Relaxed structures: Sr2HfPtO6

In Sr2HfPtO6 at 10 GPa, every Pt atom was replaced by Ru, Sn or Ir. Each began in the structure of Sr2HfPtO6, and the atoms and the lattice relaxed at 10 GPa within its symmetry.

Sr2HfPtO6 (C2/m), at 10 GPa, relaxed in r2SCAN (VASP):
{"group": "C2/m", "cell": {"a": 9.668, "b": 5.55, "c": 5.654, "beta": 125.62}, "sites": [["Hf", "2d", 0, 0.5, 0.5], ["O", "4i", 0.2476, 0, 0.3134], ["O", "8j", 0.035, 0.2473, 0.7868], ["Pt", "2a", 0, 0, 0], ["Sr", "4i", 0.2482, 0.5, 0.2441]]}

Sr2HfPtO6 (C2/m), at 10 GPa, relaxed in vdW-DF2 (VASP):
{"group": "C2/m", "cell": {"a": 9.876, "b": 5.665, "c": 5.786, "beta": 125.67}, "sites": [["Hf", "2d", 0, 0.5, 0.5], ["O", "4i", 0.2487, 0, 0.3244], ["O", "8j", 0.0411, 0.2482, 0.7917], ["Pt", "2a", 0, 0, 0], ["Sr", "4i", 0.2482, 0.5, 0.2422]]}

Sr2HfRuO6 (C2/m), at 10 GPa, spin-polarized, relaxed in r2SCAN (VASP):
{"group": "C2/m", "cell": {"a": 9.637, "b": 5.547, "c": 5.63, "beta": 125.56}, "sites": [["Hf", "2d", 0, 0.5, 0.5], ["O", "4i", 0.2456, 0, 0.3044], ["O", "8j", 0.0308, 0.2461, 0.7846], ["Ru", "2a", 0, 0, 0], ["Sr", "4i", 0.2484, 0.5, 0.2453]]}

Sr2HfRuO6 (C2/m), at 10 GPa, spin-polarized, relaxed in PBEsol (VASP):
{"group": "C2/m", "cell": {"a": 9.587, "b": 5.52, "c": 5.602, "beta": 125.53}, "sites": [["Hf", "2d", 0, 0.5, 0.5], ["O", "4i", 0.2451, 0, 0.3065], ["O", "8j", 0.0323, 0.2457, 0.7868], ["Ru", "2a", 0, 0, 0], ["Sr", "4i", 0.2484, 0.5, 0.2446]]}

Sr2HfRuO6 (C2/m), at 10 GPa, spin-polarized, relaxed in vdW-DF2 (VASP):
{"group": "C2/m", "cell": {"a": 9.831, "b": 5.662, "c": 5.752, "beta": 125.6}, "sites": [["Hf", "2d", 0, 0.5, 0.5], ["O", "4i", 0.2463, 0, 0.3145], ["O", "8j", 0.0362, 0.2469, 0.7893], ["Ru", "2a", 0, 0, 0], ["Sr", "4i", 0.2486, 0.5, 0.2438]]}

Sr2HfSnO6 (C2/m), at 10 GPa, relaxed in r2SCAN (VASP):
{"group": "C2/m", "cell": {"a": 9.768, "b": 5.641, "c": 5.699, "beta": 125.62}, "sites": [["Hf", "2d", 0, 0.5, 0.5], ["O", "4i", 0.2495, 0, 0.3241], ["O", "8j", 0.0401, 0.2498, 0.7906], ["Sn", "2a", 0, 0, 0], ["Sr", "4i", 0.2495, 0.5, 0.243]]}

Sr2HfSnO6 (C2/m), at 10 GPa, relaxed in PBEsol (VASP):
{"group": "C2/m", "cell": {"a": 9.736, "b": 5.622, "c": 5.687, "beta": 125.66}, "sites": [["Hf", "2d", 0, 0.5, 0.5], ["O", "4i", 0.2498, 0, 0.3296], ["O", "8j", 0.0433, 0.2501, 0.7935], ["Sn", "2a", 0, 0, 0], ["Sr", "4i", 0.2494, 0.5, 0.2415]]}

Sr2HfSnO6 (C2/m), at 10 GPa, relaxed in vdW-DF2 (VASP):
{"group": "C2/m", "cell": {"a": 9.967, "b": 5.754, "c": 5.815, "beta": 125.65}, "sites": [["Hf", "2d", 0, 0.5, 0.5], ["O", "4i", 0.2498, 0.5, 0.6695], ["O", "8j", 0.0436, 0.2503, 0.7934], ["Sn", "2a", 0, 0, 0], ["Sr", "4i", 0.2496, 0.5, 0.2418]]}

Sr2HfIrO6 (C2/m), at 10 GPa, spin-polarized, relaxed in r2SCAN (VASP):
{"group": "C2/m", "cell": {"a": 9.672, "b": 5.556, "c": 5.658, "beta": 125.66}, "sites": [["Hf", "2d", 0, 0.5, 0.5], ["Ir", "2a", 0, 0, 0], ["O", "4i", 0.2472, 0, 0.3092], ["O", "8j", 0.0327, 0.2471, 0.7843], ["Sr", "4i", 0.2482, 0.5, 0.2449]]}

Sr2HfIrO6 (C2/m), at 10 GPa, spin-polarized, relaxed in PBEsol (VASP):
{"group": "C2/m", "cell": {"a": 9.623, "b": 5.527, "c": 5.627, "beta": 125.58}, "sites": [["Hf", "2d", 0, 0.5, 0.5], ["Ir", "2a", 0, 0, 0], ["O", "4i", 0.2468, 0, 0.3094], ["O", "8j", 0.0328, 0.2467, 0.7853], ["Sr", "4i", 0.2481, 0.5, 0.2443]]}

Sr2HfIrO6 (C2/m), at 10 GPa, spin-polarized, relaxed in vdW-DF2 (VASP):
{"group": "C2/m", "cell": {"a": 9.871, "b": 5.668, "c": 5.782, "beta": 125.69}, "sites": [["Hf", "2d", 0, 0.5, 0.5], ["Ir", "2a", 0, 0, 0], ["O", "4i", 0.248, 0, 0.3197], ["O", "8j", 0.0383, 0.2478, 0.7892], ["Sr", "4i", 0.2483, 0.5, 0.2432]]}
